Relaxed surfaces of Mg3N2 (P-3m1)

Miller indices refer to the conventional cell with roughly a = 3.4 Å, c = 5.3 Å. A slab's termination, or an adsorbate's site, needn't be the most stable one. Unless it was free, the lattice is the bulk crystal's, which may come from another functional.

A (0001) slab (9 Mg and 6 N atoms), relaxed in r2SCAN:
15
Lattice="3.4155 0 0 -1.7078 2.9579 0 0 0 29.5162" pbc="T T F"
Mg 0 1.972 7.143
N 1.708 0.986 7.762
Mg 0 0 9.104
N 0 1.972 10.496
Mg 1.708 0.986 11.043
Mg 0 1.972 12.822
N 1.708 0.986 13.377
Mg 0 0 14.758
N 0 1.972 16.139
Mg 1.708 0.986 16.694
Mg 0 1.972 18.473
N 1.708 0.986 19.02
Mg 0 0 20.412
N 0 1.972 21.754
Mg 1.708 0.986 22.373
